Relaxed crystal structures

FeAsSe (P21/c), relaxed in r2SCANh:
{"group": "P2_1/c", "cell": {"a": 5.862, "b": 5.835, "c": 5.904, "beta": 112.95}, "sites": [["Fe", "4e", 0.2229, 0.0009, 0.2079], ["As", "4e", 0.3559, 0.6347, 0.123], ["Se", "4e", 0.1564, 0.1294, 0.8204]]}

HoAsSe (Pnma), relaxed in r2SCAN:
{"group": "Pnma", "cell": {"a": 17.392, "b": 3.876, "c": 3.91}, "sites": [["Ho", "4c", 0.1397, 0.25, 0.2356], ["As", "4c", 0.0017, 0.25, 0.7141], ["Se", "4c", 0.3125, 0.25, 0.2377]]}

RuAsSe (P21/c), relaxed in r2SCAN:
{"group": "P2_1/c", "cell": {"a": 6.104, "b": 6.087, "c": 6.173, "beta": 112.47}, "sites": [["Ru", "4e", 0.225, 0.0022, 0.2064], ["As", "4e", 0.3549, 0.1316, 0.6218], ["Se", "4e", 0.1599, 0.6274, 0.3136]]}

OsAsSe (P21/c), relaxed in r2SCAN:
{"group": "P2_1/c", "cell": {"a": 6.138, "b": 6.11, "c": 6.222, "beta": 112.29}, "sites": [["Os", "4e", 0.225, 0.0031, 0.2082], ["As", "4e", 0.1537, 0.1395, 0.8256], ["Se", "4e", 0.3449, 0.6211, 0.1305]]}
